Relaxed structures: P63/mmc Al5C3N(0001) on F-43m AlSb(111)A

7 cells of Al5C3N(0001) on 4 of AlSb(111)A, with [1-540] along [10-1]; the film is strained by −0.8% and −0.8% in the plane and +0.5% along its normal. The learned potential PET-MAD placed the film on the substrate, for up to three pairs of terminations. DFT then relaxed up to 6 Å on each side of the interface, with the rest of the substrate held and the rest of the film rigid, and the same atoms of each slab alone.

The interface (98 Al, 42 C, 14 N and 28 Sb atoms), relaxed in r2SCAN+rVV10:
182
Lattice="8.7189 0 0 -4.3594 7.5508 0 0 0 57.6" pbc="T T F"
Al 0.002 5.039 6.768
Sb 4.36 2.517 7.503
Sb 0.002 2.628 7.878
Sb -2.088 6.24 7.881
Sb 2.092 6.245 7.878
Al 0.003 0.008 8.436
Al 4.361 0.185 8.759
Al 2.34 3.688 8.754
Al 6.38 3.685 8.754
Sb 0.001 0 11.21
Sb 4.36 0.008 11.408
Sb 2.188 3.77 11.404
Sb 6.532 3.77 11.404
Al 2.18 1.258 12.23
Al 6.539 1.258 12.23
Al 0 5.034 12.23
Al 4.359 5.034 12.23
Sb 2.18 1.258 14.9
Sb 6.539 1.258 14.9
Sb 0 5.034 14.9
Sb 4.359 5.034 14.9
Al 0 2.517 15.79
Al 4.359 2.517 15.79
Al -2.18 6.292 15.79
Al 2.18 6.292 15.79
Sb 0 2.517 18.459
Sb 4.359 2.517 18.459
Sb -2.18 6.292 18.459
Sb 2.18 6.292 18.459
Al 0 0 19.349
Al 4.359 0 19.349
Al -2.18 3.775 19.349
Al 2.18 3.775 19.349
Sb 0 0 22.019
Sb 4.359 0 22.019
Sb -2.18 3.775 22.019
Sb 2.18 3.775 22.019
Al 2.18 1.258 22.909
Al 6.539 1.258 22.909
Al 0 5.034 22.909
Al 4.359 5.034 22.909
Sb -0.009 5.034 25.543
Sb 2.216 1.201 25.579
Sb 6.557 1.319 25.584
Sb 4.287 5.014 25.584
Al 0.078 2.543 26.426
Al -2.209 6.208 26.437
Al 2.112 6.345 26.428
Al 4.35 2.506 26.55
Sb 0.358 2.267 29.063
Sb -2.597 6.137 29.071
Sb 2.235 6.727 29.06
Sb 4.342 2.492 29.317
Al -1.734 3.629 29.882
Al 2.08 4.245 29.894
Al -0.353 7.213 29.889
Al 0.557 3.102 31.827
Al -1.942 5.513 31.83
Al 1.397 6.475 31.829
Al -4.351 7.546 31.88
Al 3.095 1.198 31.989
Al 6.143 2.071 31.993
C -1.33 3.627 32.044
Al 3.858 4.27 31.996
C 1.885 4.577 32.043
C -0.544 6.886 32.04
C 6.897 0.366 32.319
C 1.241 1.396 32.319
C 4.958 5.776 32.322
C 4.366 2.512 32.459
Al -1.287 3.614 34.075
Al 1.874 4.618 34.076
Al -0.575 6.856 34.075
Al 6.888 0.346 34.211
Al 1.228 1.412 34.211
Al 4.979 5.779 34.213
Al 4.365 2.511 34.31
C 0.607 3.249 35.111
C -1.837 5.398 35.11
C 1.246 6.441 35.109
C 3.124 1.046 35.2
C 6.255 2.169 35.2
C 3.716 4.319 35.199
C -4.354 7.546 35.23
Al 0.005 5.029 36.137
Al 4.975 0.679 36.17
Al -0.634 1.811 36.17
Al 2.473 2.901 36.17
Al 5.648 3.956 36.17
Al 3.112 6.084 36.17
Al -2.461 7.192 36.17
C 4.988 0.714 38.082
C -0.617 1.793 38.082
C 2.497 2.872 38.082
C 5.611 3.95 38.082
C 0.006 5.029 38.082
C 3.12 6.108 38.082
C -2.486 7.186 38.082
Al 3.119 1.074 38.38
Al 6.233 2.153 38.38
Al 0.628 3.231 38.38
Al 3.742 4.31 38.38
Al -1.863 5.389 38.38
Al 1.251 6.467 38.38
Al -4.354 7.546 38.38
Al 4.987 0.715 40.381
N 3.119 1.074 40.382
Al -0.618 1.794 40.381
N 6.233 2.153 40.382
Al 2.496 2.872 40.381
N 0.628 3.232 40.382
Al 5.61 3.951 40.381
N 3.742 4.31 40.382
Al 0.005 5.03 40.381
N -1.863 5.389 40.382
Al 3.119 6.108 40.381
N 1.251 6.468 40.382
Al -2.486 7.187 40.381
N -4.354 7.546 40.382
Al 3.118 1.075 42.384
Al 6.232 2.153 42.384
Al 0.627 3.232 42.384
Al 3.741 4.311 42.384
Al -1.864 5.389 42.384
Al 1.25 6.468 42.384
Al -4.355 7.547 42.384
C 4.986 0.715 42.684
C -0.619 1.794 42.684
C 2.495 2.872 42.684
C 5.609 3.951 42.684
C 0.004 5.03 42.684
C 3.118 6.108 42.684
C -2.487 7.187 42.684
Al 4.988 0.715 44.601
Al -0.617 1.794 44.601
Al 2.497 2.872 44.601
Al 5.611 3.951 44.601
Al 0.006 5.03 44.601
Al 3.119 6.109 44.601
Al -2.486 7.187 44.601
C 3.119 1.075 45.597
C 6.233 2.153 45.597
C 0.628 3.232 45.597
C 3.742 4.311 45.597
C -1.863 5.389 45.597
C 1.251 6.468 45.597
C -4.354 7.547 45.597
Al 6.856 0.356 46.589
Al 1.251 1.434 46.589
Al 4.364 2.513 46.589
Al -1.241 3.592 46.589
Al 1.873 4.67 46.589
Al 4.987 5.749 46.589
Al -0.618 6.828 46.589
C 6.857 0.352 48.5
C 1.252 1.431 48.5
C 4.366 2.51 48.5
C -1.239 3.588 48.5
C 1.875 4.667 48.5
C 4.989 5.746 48.5
C -0.617 6.825 48.5
Al 3.119 1.072 48.825
Al 6.233 2.15 48.825
Al 0.628 3.229 48.825
Al 3.742 4.308 48.825
Al -1.863 5.386 48.825
Al 1.251 6.465 48.825
Al -4.354 7.544 48.825
Al 6.855 0.352 50.726
Al 1.25 1.431 50.726
Al 4.364 2.51 50.726
Al -1.241 3.588 50.726
Al 1.873 4.667 50.726
Al 4.986 5.746 50.726
Al -0.619 6.825 50.726
N 3.119 1.072 50.865
N 6.232 2.151 50.865
N 0.628 3.229 50.865
N 3.741 4.308 50.865
N -1.864 5.387 50.865
N 1.25 6.465 50.865
N -4.355 7.544 50.865

The strained slab of P63/mmc Al5C3N(0001) alone (70 Al, 42 C and 14 N atoms), relaxed in r2SCAN+rVV10:
126
Lattice="8.7189 0 0 -4.3594 7.5508 0 0 0 32" pbc="T T F"
Al 3.119 1.072 6.571
Al 6.233 2.151 6.572
Al 0.629 3.229 6.571
Al 3.742 4.308 6.571
Al -1.863 5.387 6.571
Al 1.252 6.465 6.571
Al -4.354 7.544 6.571
C 6.856 0.353 6.809
C 1.251 1.431 6.809
C 4.365 2.51 6.809
C -1.24 3.589 6.809
C 1.874 4.668 6.809
C 4.988 5.746 6.809
C -0.617 6.825 6.809
Al 6.856 0.354 8.745
Al 1.251 1.433 8.745
Al 4.365 2.511 8.745
Al -1.24 3.59 8.745
Al 1.874 4.668 8.745
Al 4.988 5.747 8.745
Al -0.617 6.826 8.745
C 3.12 1.073 9.748
C 6.234 2.152 9.748
C 0.629 3.231 9.748
C 3.743 4.309 9.748
C -1.862 5.388 9.748
C 1.252 6.467 9.748
C -4.353 7.545 9.748
Al 4.989 0.714 10.744
Al -0.616 1.793 10.744
Al 2.498 2.872 10.744
Al 5.612 3.95 10.744
Al 0.007 5.029 10.744
Al 3.12 6.108 10.744
Al -2.485 7.186 10.744
C 4.989 0.716 12.66
C -0.616 1.794 12.66
C 2.498 2.873 12.66
C 5.612 3.952 12.66
C 0.007 5.03 12.66
C 3.121 6.109 12.66
C -2.484 7.188 12.66
Al 3.121 1.075 12.959
Al 6.234 2.154 12.959
Al 0.63 3.233 12.959
Al 3.743 4.311 12.959
Al -1.862 5.39 12.959
Al 1.252 6.469 12.959
Al -4.353 7.548 12.959
Al 4.988 0.716 14.96
N 3.121 1.076 14.961
Al -0.617 1.795 14.96
N 6.234 2.154 14.961
Al 2.497 2.874 14.96
N 0.629 3.233 14.961
Al 5.611 3.952 14.96
N 3.743 4.312 14.961
Al 0.006 5.031 14.96
N -1.862 5.39 14.961
Al 3.12 6.11 14.96
N 1.252 6.469 14.961
Al -2.485 7.188 14.96
N -4.353 7.548 14.961
Al 3.119 1.076 16.962
Al 6.233 2.155 16.962
Al 0.628 3.233 16.962
Al 3.742 4.312 16.962
Al -1.863 5.391 16.962
Al 1.251 6.469 16.962
Al -4.354 7.548 16.962
C 4.988 0.716 17.262
C -0.617 1.795 17.262
C 2.497 2.874 17.262
C 5.611 3.952 17.262
C 0.005 5.031 17.262
C 3.119 6.11 17.262
C -2.486 7.188 17.262
Al 4.989 0.716 19.18
Al -0.616 1.795 19.18
Al 2.498 2.874 19.18
Al 5.612 3.953 19.18
Al 0.007 5.031 19.18
Al 3.121 6.11 19.18
Al -2.484 7.188 19.18
C 3.12 1.076 20.175
C 6.234 2.155 20.175
C 0.629 3.233 20.175
C 3.743 4.312 20.175
C -1.862 5.391 20.175
C 1.252 6.47 20.175
C -4.353 7.548 20.175
Al 6.857 0.357 21.168
Al 1.252 1.436 21.168
Al 4.366 2.514 21.168
Al -1.239 3.593 21.168
Al 1.875 4.672 21.168
Al 4.988 5.751 21.168
Al -0.617 6.829 21.168
C 6.858 0.354 23.078
C 1.253 1.433 23.078
C 4.367 2.511 23.078
C -1.238 3.59 23.078
C 1.876 4.669 23.078
C 4.99 5.747 23.078
C -0.615 6.826 23.078
Al 3.121 1.073 23.404
Al 6.234 2.152 23.404
Al 0.629 3.23 23.404
Al 3.743 4.309 23.404
Al -1.862 5.388 23.404
Al 1.252 6.466 23.404
Al -4.353 7.545 23.404
Al 6.856 0.354 25.304
Al 1.251 1.433 25.304
Al 4.365 2.511 25.304
Al -1.24 3.59 25.304
Al 1.874 4.669 25.304
Al 4.988 5.747 25.304
Al -0.617 6.826 25.304
N 3.12 1.073 25.443
N 6.234 2.152 25.443
N 0.629 3.231 25.443
N 3.743 4.309 25.443
N -1.862 5.388 25.443
N 1.251 6.467 25.443
N -4.354 7.545 25.443

The interface (98 Al, 42 C, 14 N and 28 Sb atoms), relaxed in r2SCAN+rVV10:
182
Lattice="8.7189 0 0 -4.3594 7.5508 0 0 0 57.6" pbc="T T F"
Al 0.002 5.039 6.639
Sb 4.36 2.517 7.374
Sb 0.002 2.628 7.749
Sb 2.092 6.245 7.748
Sb -2.088 6.24 7.752
Al 0.003 0.008 8.307
Al 4.361 0.185 8.63
Al 2.34 3.688 8.625
Al 6.38 3.685 8.625
Sb 0.001 0 11.081
Sb 4.36 0.008 11.278
Sb 2.188 3.77 11.275
Sb 6.532 3.77 11.274
Al 2.18 1.258 12.101
Al 6.539 1.258 12.101
Al 0 5.034 12.101
Al 4.359 5.034 12.101
Sb 2.18 1.258 14.771
Sb 6.539 1.258 14.771
Sb 0 5.034 14.771
Sb 4.359 5.034 14.771
Al 0 2.517 15.661
Al 4.359 2.517 15.661
Al -2.18 6.292 15.661
Al 2.18 6.292 15.661
Sb 0 2.517 18.33
Sb 4.359 2.517 18.33
Sb -2.18 6.292 18.33
Sb 2.18 6.292 18.33
Al 0 0 19.22
Al 4.359 0 19.22
Al -2.18 3.775 19.22
Al 2.18 3.775 19.22
Sb 0 0 21.89
Sb 4.359 0 21.89
Sb -2.18 3.775 21.89
Sb 2.18 3.775 21.89
Al 2.18 1.258 22.78
Al 6.539 1.258 22.78
Al 0 5.034 22.78
Al 4.359 5.034 22.78
Sb 6.486 1.216 25.447
Sb 4.308 5.008 25.415
Sb 2.162 1.26 25.459
Sb -0.086 4.995 25.469
Al -0.055 2.463 26.35
Al 2.123 6.229 26.313
Al -2.279 6.287 26.336
Al 4.343 2.528 26.388
Sb 2.48 6.43 28.936
Sb 0.129 2.163 29.003
Sb -2.288 6.23 29.022
Sb 4.308 2.612 29.104
Al 0.055 7.44 29.093
Al -1.875 3.64 29.779
Al 1.865 4.03 29.8
Al -2.705 6.889 31.665
Al -0.807 1.496 31.793
N -1.535 3.368 31.825
N 1.664 4.33 31.814
N 6.643 0.118 32.098
N 1.033 1.104 32.09
N 4.761 5.484 32.091
Al 2.909 5.866 32.129
N -0.826 6.575 32.078
N 4.125 2.22 32.205
Al -0.226 4.782 32.22
Al 4.779 0.455 32.288
Al 2.276 2.514 32.3
Al 5.306 3.682 32.285
Al 6.666 0.114 34.086
Al 0.983 1.067 34.065
Al -1.467 3.266 34.149
Al 4.799 5.541 34.076
Al -0.921 6.578 34.082
Al 4.139 2.222 34.178
Al 1.663 4.385 34.2
C -0.226 4.744 34.346
C 4.768 0.411 34.444
C 2.238 2.573 34.42
C 5.391 3.692 34.42
C 2.891 5.828 34.397
C -0.836 1.525 34.488
C -2.715 6.909 34.568
Al 5.378 3.689 36.35
Al -0.244 4.757 36.328
Al 2.901 5.84 36.337
Al 4.761 0.412 36.354
Al -0.843 1.507 36.379
Al 2.239 2.558 36.351
Al -2.721 6.907 36.418
C 6.62 0.07 37.36
C 1.015 1.149 37.36
C 4.129 2.227 37.36
C -1.476 3.306 37.36
C 1.638 4.385 37.36
C 4.751 5.463 37.36
C -0.854 6.542 37.36
Al 2.883 0.789 38.355
Al 5.997 1.868 38.355
Al 0.392 2.946 38.355
Al 3.506 4.025 38.355
Al -2.099 5.104 38.355
Al 1.015 6.182 38.355
Al 4.129 7.261 38.355
C 2.883 0.79 40.272
C 5.996 1.868 40.272
C 0.392 2.947 40.272
C 3.505 4.026 40.272
C -2.1 5.104 40.272
C 1.014 6.183 40.272
C 4.128 7.262 40.272
Al 6.62 0.071 40.572
Al 1.014 1.15 40.572
Al 4.128 2.228 40.572
Al -1.477 3.307 40.572
Al 1.637 4.386 40.572
Al 4.751 5.464 40.572
Al -0.854 6.543 40.572
N 6.62 0.07 42.574
Al 2.884 0.789 42.572
N 1.015 1.149 42.574
Al 5.998 1.868 42.572
N 4.129 2.228 42.574
Al 0.393 2.947 42.572
N -1.476 3.306 42.574
Al 3.506 4.025 42.572
N 1.638 4.385 42.574
Al -2.099 5.104 42.572
N 4.752 5.464 42.574
Al 1.015 6.183 42.572
N -0.853 6.542 42.574
Al 4.129 7.261 42.572
Al 6.621 0.071 44.576
Al 1.016 1.149 44.576
Al 4.13 2.228 44.576
Al -1.475 3.307 44.576
Al 1.638 4.386 44.576
Al 4.752 5.464 44.576
Al -0.853 6.543 44.576
C 2.884 0.789 44.876
C 5.998 1.868 44.876
C 0.393 2.947 44.876
C 3.507 4.026 44.876
C -2.098 5.104 44.876
C 1.016 6.183 44.876
C 4.13 7.262 44.876
Al 2.886 0.788 46.789
Al 6 1.867 46.789
Al 0.395 2.945 46.789
Al 3.509 4.024 46.789
Al -2.096 5.103 46.789
Al 1.018 6.181 46.789
Al 4.132 7.26 46.789
C 6.623 0.07 47.775
C 1.018 1.148 47.775
C 4.132 2.227 47.775
C -1.473 3.306 47.775
C 1.64 4.384 47.775
C 4.754 5.463 47.775
C -0.851 6.542 47.775
Al 4.755 0.431 48.786
Al -0.85 1.509 48.786
Al 2.264 2.588 48.786
Al 5.378 3.667 48.786
Al -0.227 4.745 48.786
Al 2.887 5.824 48.786
Al -2.718 6.903 48.786
C 4.753 0.426 50.726
C -0.852 1.505 50.726
C 2.262 2.584 50.726
C 5.376 3.662 50.726
C -0.229 4.741 50.726
C 2.884 5.82 50.726
C -2.721 6.898 50.726
Al 6.621 0.067 50.982
Al 1.016 1.146 50.982
Al 4.13 2.224 50.982
Al -1.475 3.303 50.982
Al 1.639 4.382 50.982
Al 4.753 5.46 50.982
Al -0.852 6.539 50.982

The strained slab of P63/mmc Al5C3N(0001) alone (70 Al, 42 C and 14 N atoms), relaxed in r2SCAN+rVV10:
126
Lattice="8.7189 0 0 -4.3594 7.5508 0 0 0 32" pbc="T T F"
N 6.585 0.029 6.559
N 0.98 1.108 6.559
N 4.094 2.187 6.559
N -1.511 3.265 6.559
N 1.602 4.344 6.559
N 4.716 5.423 6.559
N -0.889 6.502 6.559
Al 4.717 0.389 6.694
Al 7.83 1.467 6.695
Al 2.226 2.546 6.694
Al 5.34 3.625 6.694
Al -0.266 4.704 6.694
Al 2.848 5.782 6.694
Al -2.757 6.861 6.694
Al 6.585 0.029 8.592
Al 0.98 1.108 8.592
Al 4.094 2.187 8.592
Al -1.511 3.265 8.592
Al 1.603 4.344 8.592
Al 4.716 5.423 8.592
Al -0.889 6.501 8.592
C 4.717 0.389 8.91
C 7.83 1.468 8.91
C 2.225 2.546 8.91
C 5.339 3.625 8.91
C -0.266 4.704 8.91
C 2.848 5.782 8.91
C -2.757 6.861 8.91
Al 4.716 0.39 10.824
Al 7.83 1.468 10.824
Al 2.225 2.547 10.824
Al 5.339 3.626 10.824
Al -0.266 4.704 10.824
Al 2.848 5.783 10.824
Al -2.757 6.862 10.824
C 6.585 0.03 11.822
C 0.98 1.109 11.822
C 4.094 2.188 11.822
C -1.511 3.267 11.822
C 1.603 4.345 11.822
C 4.717 5.424 11.822
C -0.888 6.503 11.822
Al 2.848 0.75 12.817
Al 5.962 1.828 12.817
Al 0.357 2.907 12.817
Al 3.471 3.986 12.817
Al -2.134 5.064 12.817
Al 0.98 6.143 12.817
Al 4.094 7.222 12.817
C 2.848 0.75 14.734
C 5.962 1.829 14.734
C 0.357 2.908 14.734
C 3.471 3.986 14.734
C -2.134 5.065 14.734
C 0.979 6.144 14.734
C 4.093 7.222 14.734
Al 6.585 0.032 15.033
Al 0.98 1.11 15.033
Al 4.094 2.189 15.033
Al -1.511 3.268 15.033
Al 1.602 4.346 15.033
Al 4.716 5.425 15.033
Al -0.889 6.504 15.033
N 6.585 0.031 17.036
Al 2.849 0.75 17.034
N 0.98 1.109 17.036
Al 5.963 1.829 17.034
N 4.094 2.188 17.036
Al 0.358 2.907 17.034
N -1.511 3.267 17.036
Al 3.472 3.986 17.034
N 1.603 4.346 17.036
Al -2.133 5.064 17.034
N 4.717 5.424 17.036
Al 0.981 6.143 17.034
N -0.888 6.503 17.036
Al 4.095 7.222 17.034
Al 6.586 0.031 19.038
Al 0.981 1.11 19.038
Al 4.095 2.189 19.038
Al -1.51 3.267 19.038
Al 1.604 4.346 19.038
Al 4.718 5.425 19.038
Al -0.887 6.503 19.038
C 2.849 0.75 19.338
C 5.963 1.829 19.338
C 0.358 2.907 19.338
C 3.472 3.986 19.338
C -2.133 5.065 19.338
C 0.981 6.143 19.338
C 4.095 7.222 19.338
Al 2.852 0.749 21.251
Al 5.965 1.827 21.251
Al 0.36 2.906 21.251
Al 3.474 3.985 21.251
Al -2.131 5.063 21.251
Al 0.983 6.142 21.251
Al 4.097 7.221 21.251
C 6.588 0.03 22.237
C 0.983 1.109 22.237
C 4.097 2.188 22.237
C -1.508 3.266 22.237
C 1.606 4.345 22.237
C 4.72 5.424 22.237
C -0.885 6.502 22.237
Al 4.721 0.391 23.248
Al 7.834 1.47 23.248
Al 2.229 2.549 23.248
Al 5.343 3.627 23.248
Al -0.262 4.706 23.248
Al 2.852 5.785 23.248
Al -2.753 6.863 23.248
C 4.718 0.387 25.188
C 7.832 1.466 25.188
C 2.227 2.544 25.188
C 5.341 3.623 25.188
C -0.264 4.702 25.188
C 2.85 5.78 25.188
C -2.755 6.859 25.188
Al 6.586 0.027 25.444
Al 0.981 1.106 25.444
Al 4.095 2.185 25.444
Al -1.51 3.263 25.444
Al 1.604 4.342 25.444
Al 4.718 5.421 25.444
Al -0.887 6.5 25.444

The interface (98 Al, 42 C, 14 N and 28 Sb atoms), relaxed in r2SCAN+rVV10:
182
Lattice="8.7189 0 0 -4.3594 7.5508 0 0 0 60.48" pbc="T T F"
Sb 4.359 2.458 7.144
Sb -2.126 6.327 7.149
Sb 2.126 6.329 7.152
Al 4.357 0.007 8.312
Al 2.756 4.11 8.383
Al 5.966 4.109 8.385
Al 4.362 6.901 8.385
Sb 0.003 0.021 10.974
Sb 4.361 0.006 10.992
Sb -2.167 3.775 10.975
Sb 2.175 3.778 10.975
Al 2.193 1.262 11.862
Al 6.529 1.259 11.861
Al 4.364 5.043 11.872
Al 0.002 5.053 11.861
Sb 2.18 1.258 14.54
Sb 6.539 1.258 14.54
Sb 0 5.034 14.54
Sb 4.359 5.034 14.54
Al 0 2.517 15.43
Al 4.359 2.517 15.43
Al -2.18 6.292 15.43
Al 2.18 6.292 15.43
Sb 0 2.517 18.1
Sb 4.359 2.517 18.1
Sb -2.18 6.292 18.1
Sb 2.18 6.292 18.1
Al 0 0 18.99
Al 4.359 0 18.99
Al -2.18 3.775 18.99
Al 2.18 3.775 18.99
Sb 0 0 21.659
Sb 4.359 0 21.659
Sb -2.18 3.775 21.659
Sb 2.18 3.775 21.659
Al 2.18 1.258 22.549
Al 6.539 1.258 22.549
Al 0 5.034 22.549
Al 4.359 5.034 22.549
Sb 2.18 1.258 25.219
Sb 6.539 1.258 25.219
Sb 0 5.034 25.219
Sb 4.359 5.034 25.219
Al 4.358 2.503 26.026
Al -2.168 6.301 26.025
Al 2.165 6.301 26.015
Al -0.001 2.518 26.35
Sb 4.364 2.55 28.672
Sb -2.209 6.287 28.67
Sb 2.234 6.257 28.653
Al 0.021 7.542 28.904
Sb -0.009 2.524 29.319
Al 2.393 3.887 29.887
Al 6.319 3.914 29.887
Al 4.36 7.315 29.885
Sb 4.354 5.043 31.541
Al 4.376 5.052 34.337
Al 0.645 0.732 34.464
Al 3.759 1.821 34.469
Al 6.861 2.894 34.464
Al 1.266 3.981 34.465
Al -1.234 6.133 34.469
Al 1.887 7.203 34.47
C 4.379 0.02 34.7
C 7.495 1.097 34.698
C 1.888 2.179 34.698
C 5.002 3.255 34.722
C -0.605 4.333 34.698
C 2.51 5.413 34.723
C -3.094 6.491 34.72
Al 4.38 0.02 36.643
Al 7.494 1.099 36.642
Al 1.888 2.177 36.642
Al 4.998 3.271 36.646
Al -0.602 4.334 36.642
Al 2.526 5.41 36.647
Al -3.104 6.481 36.645
C 0.641 0.741 37.645
C 3.754 1.817 37.645
C 6.874 2.899 37.645
C 1.267 3.972 37.645
C -1.222 6.131 37.645
C 1.89 7.215 37.645
C 4.38 5.054 37.659
Al 2.511 0.38 38.64
Al 5.626 1.46 38.64
Al 0.021 2.537 38.642
Al 3.133 3.614 38.644
Al -2.467 4.694 38.643
Al 0.644 5.772 38.64
Al 3.757 6.855 38.643
C 2.512 0.38 40.558
C 5.626 1.459 40.558
C 0.021 2.537 40.558
C 3.135 3.616 40.558
C -2.47 4.695 40.558
C 0.644 5.773 40.558
C 3.758 6.852 40.558
Al 0.644 0.74 40.857
Al 3.757 1.818 40.857
Al 6.871 2.897 40.857
Al 1.266 3.976 40.857
Al 4.38 5.054 40.857
Al -1.225 6.133 40.857
Al 1.889 7.212 40.857
Al 2.511 0.381 42.858
N 0.644 0.74 42.859
Al 5.625 1.459 42.858
N 3.757 1.819 42.859
Al 0.02 2.538 42.858
N 6.871 2.897 42.859
Al 3.134 3.616 42.858
N 1.266 3.976 42.859
Al -2.471 4.695 42.858
N 4.38 5.055 42.859
Al 0.643 5.774 42.858
N -1.225 6.133 42.859
Al 3.757 6.853 42.858
N 1.889 7.212 42.859
Al 0.643 0.74 44.861
Al 3.756 1.819 44.861
Al 6.87 2.897 44.861
Al 1.265 3.976 44.861
Al 4.379 5.055 44.861
Al -1.226 6.133 44.861
Al 1.888 7.212 44.861
C 2.511 0.38 45.161
C 5.625 1.459 45.161
C 0.02 2.538 45.161
C 3.134 3.616 45.161
C -2.471 4.695 45.161
C 0.642 5.774 45.161
C 3.756 6.852 45.161
Al 2.512 0.381 47.078
Al 5.626 1.459 47.078
Al 0.021 2.538 47.078
Al 3.135 3.617 47.078
Al -2.47 4.695 47.078
Al 0.644 5.774 47.078
Al 3.758 6.853 47.078
C 0.643 0.74 48.074
C 3.757 1.819 48.074
C 6.871 2.898 48.074
C 1.266 3.976 48.074
C 4.38 5.055 48.074
C -1.225 6.134 48.074
C 1.889 7.212 48.074
Al 4.38 0.021 49.066
Al 7.494 1.1 49.066
Al 1.889 2.179 49.066
Al 5.003 3.257 49.066
Al -0.602 4.336 49.066
Al 2.512 5.415 49.066
Al -3.093 6.493 49.066
C 4.381 0.018 50.977
C 7.495 1.097 50.977
C 1.89 2.175 50.977
C 5.004 3.254 50.977
C -0.601 4.333 50.977
C 2.513 5.412 50.977
C -3.092 6.49 50.977
Al 0.644 0.737 51.302
Al 3.757 1.816 51.302
Al 6.871 2.895 51.302
Al 1.266 3.973 51.302
Al 4.38 5.052 51.302
Al -1.225 6.131 51.302
Al 1.889 7.209 51.302
Al 4.379 0.018 53.203
Al 7.493 1.097 53.203
Al 1.888 2.175 53.203
Al 5.002 3.254 53.203
Al -0.603 4.333 53.203
Al 2.511 5.412 53.203
Al -3.094 6.49 53.203
N 0.643 0.737 53.341
N 3.757 1.816 53.341
N 6.871 2.895 53.341
N 1.266 3.973 53.341
N 4.379 5.052 53.341
N -1.226 6.131 53.341
N 1.888 7.21 53.341
